Relaxed structures: Fm-3m CdF2(110) on Cmc21 Bi2SiO5(100)

3 cells of CdF2(110) on 2 of Bi2SiO5(100), with [001] along [001]; the film is strained by −1.3% and −4.2% in the plane and +3.7% along its normal. The learned potential PET-MAD placed the film on the substrate, for up to three pairs of terminations. DFT then relaxed up to 6 Å on each side of the interface, with the rest of the substrate held and the rest of the film rigid, and the same atoms of each slab alone.

The interface (24 Bi, 30 Cd, 60 F, 60 O and 12 Si atoms), relaxed in r2SCAN+rVV10:
186
Lattice="5.3101 0 0 0 10.934 0 0 0 56" pbc="T T F"
O 4.332 0.545 6.941
O 1.677 4.925 6.941
O 4.332 6.012 6.941
O 1.677 10.392 6.941
Bi 2.576 0.997 7.929
Bi 5.229 4.471 7.928
Bi 2.576 6.464 7.929
Bi 5.229 9.938 7.928
O 0.497 0.622 9.365
O 3.154 4.851 9.368
O 0.497 6.089 9.365
O 3.154 10.318 9.368
O 4.14 2.574 10.271
O 1.484 2.9 10.272
O 4.14 8.041 10.271
O 1.484 8.367 10.272
Si 0.269 1.761 10.483
Si 2.924 3.71 10.484
Si 0.269 7.228 10.483
Si 2.924 9.177 10.484
O 0.339 1.185 11.99
O 2.995 4.289 11.987
O 0.339 6.652 11.99
O 2.995 9.756 11.987
Bi 2.676 1.211 13.002
Bi 0.021 4.256 13.002
Bi 2.676 6.678 13.002
Bi 0.021 9.723 13.002
O 4.106 0.052 14.285
O 1.451 2.681 14.297
O 4.106 2.786 14.297
O 1.451 5.415 14.285
O 4.106 5.519 14.285
O 1.451 8.148 14.297
O 4.106 8.253 14.297
O 1.451 10.882 14.285
Bi 0.021 1.523 15.58
Bi 2.676 3.944 15.58
Bi 0.021 6.99 15.58
Bi 2.676 9.411 15.58
O 3.047 1.783 16.685
O 0.392 3.684 16.685
O 3.047 7.25 16.685
O 0.392 9.151 16.685
O 1.522 0.13 18.075
Si 2.939 0.979 18.075
Si 0.284 4.488 18.075
O 4.177 5.337 18.075
O 1.522 5.597 18.075
Si 2.939 6.446 18.075
Si 0.284 9.955 18.075
O 4.177 10.804 18.075
O 3.047 1.783 19.464
O 0.392 3.684 19.464
O 3.047 7.25 19.464
O 0.392 9.151 19.464
Bi 0.021 1.523 20.57
Bi 2.676 3.944 20.57
Bi 0.021 6.99 20.57
Bi 2.676 9.411 20.57
O 4.106 0.052 21.864
O 1.451 2.681 21.852
O 4.106 2.786 21.852
O 1.451 5.415 21.864
O 4.106 5.519 21.864
O 1.451 8.148 21.852
O 4.106 8.253 21.852
O 1.451 10.882 21.864
Bi 2.676 1.211 23.147
Bi 0.021 4.256 23.147
Bi 2.676 6.678 23.147
Bi 0.021 9.723 23.147
O 2.943 4.456 24.129
O 3.07 9.902 24.212
O 0.413 0.957 24.279
O 0.298 6.491 24.281
Si 0.267 1.789 25.645
O 4.186 2.686 25.574
Si 2.915 3.761 25.58
O 1.53 2.868 25.697
Si 0.309 7.256 25.696
O 1.636 8.247 25.72
Si 2.972 9.221 25.672
O 4.297 8.239 25.846
O 3.085 4.731 26.849
O 2.857 10.248 26.912
O 0.408 6.344 27.031
O 0.217 1.014 27.051
Bi 5.307 4.403 27.806
Bi 0.536 9.921 28.028
Bi 3.146 1.087 28.409
Bi 2.611 6.34 28.806
O 1.5 4.713 29.331
O 4.343 10.626 29.315
O 4.263 5.227 29.396
O 1.64 0.078 29.457
F 0.772 8.118 29.519
F 4.154 2.324 30.212
F 3.002 7 30.956
Cd 0.146 0.655 31.065
Cd 0.005 4.173 31.071
F 1.4 2.481 31.313
Cd 5.023 7.905 31.38
F 0.656 6.083 31.848
F 4.301 9.847 31.809
F 3.801 4.35 32.764
F 1.301 0.527 33.095
Cd 2.462 6.145 33.143
F 1.228 8.259 33.132
F 4.045 0.957 33.184
Cd 2.557 2.52 33.224
Cd 2.756 9.847 33.348
F 1.179 4.221 33.37
F 3.88 7.832 33.41
Cd 5.304 0.727 35.154
F 1.356 2.448 35.22
F 3.937 2.606 35.177
Cd 0.004 4.348 35.233
F 3.923 6.058 35.186
F 1.344 6.225 35.16
Cd 5.306 7.982 35.188
F 1.376 9.834 35.245
F 4.01 9.849 35.207
F 1.309 0.704 37.163
F 4.014 0.704 37.162
Cd 2.662 2.526 37.163
F 1.309 4.349 37.163
F 4.014 4.349 37.162
Cd 2.662 6.17 37.163
F 1.309 7.994 37.163
F 4.014 7.994 37.162
Cd 2.662 9.815 37.163
Cd 0.007 0.703 39.135
F 1.359 2.527 39.133
F 3.964 2.526 39.134
Cd 0.007 4.348 39.135
F 1.359 6.171 39.133
F 3.964 6.171 39.134
Cd 0.007 7.993 39.135
F 1.359 9.816 39.133
F 3.964 9.816 39.134
F 1.309 0.704 41.106
F 4.014 0.704 41.105
Cd 2.662 2.526 41.106
F 1.309 4.349 41.106
F 4.014 4.349 41.105
Cd 2.662 6.17 41.106
F 1.309 7.994 41.106
F 4.014 7.994 41.105
Cd 2.662 9.815 41.106
Cd 0.007 0.703 43.077
F 1.359 2.527 43.076
F 3.964 2.526 43.077
Cd 0.007 4.348 43.077
F 1.359 6.171 43.076
F 3.964 6.171 43.077
Cd 0.007 7.993 43.077
F 1.359 9.816 43.076
F 3.964 9.816 43.077
F 1.304 0.704 45.044
F 4.018 0.704 45.043
Cd 2.662 2.526 45.012
F 1.304 4.349 45.044
F 4.018 4.349 45.043
Cd 2.662 6.171 45.012
F 1.304 7.994 45.044
F 4.018 7.993 45.043
Cd 2.662 9.816 45.012
F 1.345 2.526 46.968
F 3.979 2.526 46.968
F 1.345 6.171 46.968
F 3.979 6.171 46.968
F 1.345 9.816 46.968
F 3.979 9.815 46.968
Cd 0.007 0.704 47.099
Cd 0.007 4.349 47.099
Cd 0.007 7.993 47.099
Cd 2.663 2.528 48.825
Cd 2.663 6.172 48.825
Cd 2.663 9.817 48.825
F 1.365 0.706 49.022
F 3.956 0.704 49.016
F 3.956 4.349 49.016
F 1.365 4.35 49.022
F 1.365 7.995 49.022
F 3.956 7.994 49.016

The strained slab of Fm-3m CdF2(110) alone (30 Cd and 60 F atoms), relaxed in r2SCAN+rVV10:
90
Lattice="5.3101 0 0 0 10.934 0 0 0 32" pbc="T T F"
F 1.287 2.531 7.111
F 4.009 2.532 7.11
F 1.287 6.175 7.111
F 4.009 6.175 7.109
F 1.287 9.82 7.11
F 4.009 9.82 7.109
Cd 5.303 0.709 7.299
Cd 5.303 4.353 7.301
Cd 5.303 7.998 7.3
Cd 2.648 2.53 9.037
Cd 2.648 6.176 9.037
Cd 2.648 9.82 9.036
F 1.309 0.708 9.148
F 3.987 0.709 9.148
F 1.31 4.353 9.148
F 3.986 4.353 9.148
F 1.31 7.998 9.148
F 3.986 7.998 9.147
Cd 5.303 0.71 11.109
F 1.351 2.533 11.071
F 3.946 2.533 11.07
Cd 5.304 4.355 11.109
F 1.352 6.177 11.07
F 3.946 6.177 11.07
Cd 5.304 7.999 11.109
F 1.351 9.822 11.07
F 3.946 9.821 11.07
F 1.296 0.71 13.043
F 4 0.71 13.043
Cd 2.649 2.531 13.044
F 1.296 4.355 13.043
F 4 4.355 13.043
Cd 2.649 6.176 13.044
F 1.296 7.999 13.043
F 4 7.999 13.043
Cd 2.649 9.821 13.044
Cd 5.304 0.709 15.015
F 1.345 2.533 15.014
F 3.951 2.532 15.015
Cd 5.304 4.354 15.015
F 1.345 6.177 15.014
F 3.951 6.177 15.015
Cd 5.304 7.998 15.015
F 1.345 9.822 15.014
F 3.951 9.822 15.015
F 1.296 0.71 16.986
F 4 0.71 16.985
Cd 2.649 2.531 16.986
F 1.296 4.355 16.986
F 4 4.355 16.985
Cd 2.649 6.176 16.986
F 1.296 7.999 16.986
F 4 7.999 16.985
Cd 2.649 9.821 16.986
Cd 5.304 0.709 18.957
F 1.345 2.533 18.956
F 3.951 2.532 18.957
Cd 5.304 4.354 18.957
F 1.345 6.177 18.956
F 3.951 6.177 18.957
Cd 5.304 7.998 18.957
F 1.345 9.822 18.956
F 3.951 9.822 18.957
F 1.29 0.71 20.925
F 4.005 0.71 20.923
Cd 2.648 2.532 20.892
F 1.29 4.355 20.925
F 4.005 4.354 20.923
Cd 2.648 6.177 20.892
F 1.29 8 20.925
F 4.005 7.999 20.923
Cd 2.648 9.821 20.892
F 1.332 2.532 22.848
F 3.966 2.532 22.848
F 1.332 6.177 22.848
F 3.966 6.177 22.848
F 1.332 9.821 22.848
F 3.966 9.821 22.848
Cd 5.304 0.71 22.979
Cd 5.304 4.354 22.979
Cd 5.304 7.999 22.979
Cd 2.649 2.534 24.706
Cd 2.649 6.178 24.706
Cd 2.649 9.823 24.706
F 1.352 0.712 24.902
F 3.943 0.71 24.897
F 1.352 4.356 24.902
F 3.943 4.355 24.897
F 1.352 8.001 24.902
F 3.943 7.999 24.897
